Relaxed crystal structures

Nb3Mo (Pm-3n), relaxed in r2SCAN:
{"group": "Pm-3n", "cell": {"a": 5.211}, "sites": [["Nb", "6c", 0.25, 0, 0.5], ["Mo", "2a", 0, 0, 0]]}

NbGaSi (Fdd2), relaxed in r2SCAN:
{"group": "Fdd2", "cell": {"a": 4.996, "b": 8.804, "c": 8.473}, "sites": [["Nb", "8a", 0, 0, 0], ["Ga", "8a", 0, 0, 0.3395], ["Si", "8a", 0, 0, 0.6674]]}

Nb3W5 (R-3m), relaxed in r2SCAN:
{"group": "R-3m", "cell": {"a": 9.078, "c": 11.107}, "sites": [["Nb", "18h", 0.1672, 0.8328, 0.4586], ["W", "18h", 0.1675, 0.8325, 0.7088], ["W", "6c", 0, 0, 0.1238], ["W", "6c", 0, 0, 0.3736]]}
